Relaxed surfaces of V5O9 (C2/c)

Miller indices refer to the conventional cell with roughly a = 22.1 Å, b = 4.8 Å, c = 5.4 Å, beta = 97.5°. A slab's termination, or an adsorbate's site, needn't be the most stable one. Unless it was free, the lattice is the bulk crystal's, which may come from another functional.

A (100) slab (18 O and 10 V atoms, net moment 14 μB), relaxed in r2SCAN with the first 10 atoms held:
28
Lattice="4.8189 0 0 0 5.22 0 0 0 26.221" pbc="T T F"
O 2.793 1.996 11.324
O 2.026 4.606 11.324
O 0.334 1.092 12.432
O 4.485 3.702 12.432
V 3.614 2.073 13.11
V 1.205 4.683 13.11
O 2.743 0.444 13.789
O 2.076 3.054 13.789
O 4.436 2.15 14.897
O 0.383 4.76 14.897
O 0.568 3.862 7.412
V 1.075 4.07 8.882
O 1.926 0.587 8.994
O 2.758 3.268 9.08
V 3.429 1.523 9.393
O 0.25 2.584 9.916
O 4.524 5.172 9.924
V 1.167 1.061 10.815
V 3.569 3.743 10.838
V 3.659 0.402 15.383
V 1.243 3.085 15.406
O 2.159 1.562 16.305
O 2.704 4.194 16.297
V 3.799 2.623 16.828
O 4.471 0.878 17.141
O 0.484 3.559 17.227
V 1.335 0.076 17.339
O 1.841 0.284 18.809

A (100) slab (90 O and 50 V atoms, net moment 70 μB), relaxed in r2SCAN with the first 48 atoms held:
140
Lattice="4.8189 0 0 0 26.9533 0 0 0 25.2514" pbc="T T F"
V 3.637 8.556 10.661
V 3.592 22.033 10.661
O 4.485 5.005 10.876
O 2.743 18.482 10.876
V 3.636 0.899 11.058
O 4.403 10.319 11.142
V 3.593 14.376 11.058
O 2.825 23.796 11.142
O 0.383 7.668 11.196
O 2.026 21.145 11.196
O 2.793 3.191 11.797
O 4.436 16.668 11.797
O 1.993 0.541 11.851
V 1.226 9.961 11.935
O 0.416 14.017 11.851
V 1.183 23.437 11.935
O 2.076 5.855 12.117
O 0.334 19.332 12.117
V 1.227 2.303 12.332
V 1.182 15.78 12.332
O 2.679 8.599 12.408
O 4.55 22.076 12.408
V 3.614 4.776 12.626
O 1.634 11.514 12.626
V 3.614 18.252 12.626
O 0.776 24.991 12.626
O 4.55 0.952 12.844
O 2.679 14.429 12.844
V 1.182 7.248 12.92
V 1.227 20.725 12.92
O 0.334 3.697 13.134
O 2.076 17.173 13.134
V 1.226 13.067 13.316
V 1.183 26.544 13.316
O 0.416 9.011 13.4
O 1.993 22.487 13.4
O 4.436 6.36 13.455
O 2.793 19.837 13.455
O 2.026 1.883 14.055
O 4.403 12.709 14.109
O 0.383 15.36 14.055
O 2.825 26.186 14.109
V 3.593 8.652 14.193
V 3.636 22.129 14.193
O 2.743 4.546 14.375
O 4.485 18.023 14.375
V 3.592 0.995 14.59
V 3.637 14.472 14.59
O 1.827 3.313 7.245
O 0.582 16.789 7.245
O 2.694 6.057 7.252
O 4.534 19.533 7.252
O 2.178 8.678 7.535
O 0.232 22.155 7.535
V 1.407 4.934 7.825
V 1.003 18.411 7.825
O 2.724 11.287 7.912
O 4.504 24.764 7.912
O 0.651 0.873 7.972
O 1.758 14.35 7.972
V 3.552 7.321 8.146
V 3.676 20.798 8.146
V 1.34 9.829 8.398
V 1.07 23.305 8.398
O 4.663 3.682 8.528
O 0.296 6.384 8.523
O 2.566 17.158 8.528
O 2.113 19.861 8.523
V 1.934 12.74 8.626
V 0.475 26.217 8.626
V 1.236 2.384 8.7
V 1.173 15.86 8.7
O 4.459 9.143 8.845
O 0.462 11.738 8.82
O 2.769 22.619 8.845
O 1.948 25.215 8.82
O 2.107 4.557 9.506
O 0.303 18.034 9.506
O 2.768 1.856 9.558
V 3.749 11.046 9.554
O 4.46 15.333 9.558
V 3.48 24.523 9.554
O 2.721 7.175 9.795
O 4.508 20.652 9.795
V 3.67 3.605 10.052
O 2.135 9.884 10.113
O 3.017 12.855 10.134
V 3.559 17.082 10.052
O 0.274 23.361 10.113
O 4.211 26.332 10.134
V 1.177 6.101 10.352
V 1.232 19.577 10.352
O 0.278 2.241 10.581
O 2.131 15.717 10.581
O 2.131 7.311 14.67
O 0.278 20.787 14.67
V 1.232 3.451 14.899
V 1.177 16.928 14.899
O 3.017 10.173 15.118
O 2.135 13.144 15.138
O 4.211 23.65 15.118
O 0.274 26.621 15.138
V 3.559 5.946 15.2
V 3.67 19.423 15.2
O 4.508 2.377 15.457
O 2.721 15.853 15.457
O 0.303 4.994 15.745
O 4.46 7.695 15.694
V 3.749 11.982 15.698
O 2.107 18.471 15.745
O 2.768 21.172 15.694
V 3.48 25.459 15.698
O 2.769 0.409 16.407
O 0.462 11.29 16.431
O 4.459 13.885 16.407
O 1.948 24.767 16.431
V 1.173 7.168 16.552
V 1.934 10.288 16.625
V 1.236 20.645 16.552
V 0.475 23.765 16.625
O 2.113 3.167 16.729
O 2.566 5.87 16.724
O 0.296 16.644 16.729
O 4.663 19.346 16.724
V 1.34 13.199 16.853
V 1.07 26.676 16.853
V 3.676 2.23 17.106
V 3.552 15.707 17.106
O 1.758 8.678 17.279
O 2.724 11.741 17.339
O 0.651 22.155 17.279
O 4.504 25.218 17.339
V 1.003 4.617 17.426
V 1.407 18.094 17.426
O 0.232 0.873 17.716
O 2.178 14.35 17.716
O 4.534 3.495 17.999
O 0.582 6.239 18.007
O 2.694 16.971 17.999
O 1.827 19.715 18.007

A (100) slab (18 O and 10 V atoms, net moment 14 μB), relaxed in r2SCAN with the first 10 atoms held:
28
Lattice="4.8189 0 0 0 5.22 0 0 0 24.5306" pbc="T T F"
O 2.743 0.018 10.741
O 2.076 2.628 10.741
V 1.205 0.999 11.42
V 3.614 3.609 11.42
O 4.485 1.98 12.099
O 0.334 4.59 12.099
O 2.026 1.076 13.206
O 2.793 3.686 13.206
V 3.592 1.984 13.707
V 1.227 4.594 13.707
O 0.467 2.219 7.166
O 4.352 4.829 7.166
V 1.059 0.486 7.647
V 3.76 3.096 7.647
O 2.708 1.55 8.212
O 2.111 4.16 8.212
V 3.554 0.063 9.129
V 1.265 2.673 9.129
O 0.442 0.891 9.496
O 4.377 3.501 9.496
O 4.563 0.494 14.672
O 0.256 3.104 14.672
O 2.775 2.48 15.48
O 2.043 5.09 15.48
V 1.18 1.56 15.647
V 3.639 4.17 15.647
O 0.738 1.736 17.124
O 4.081 4.346 17.124
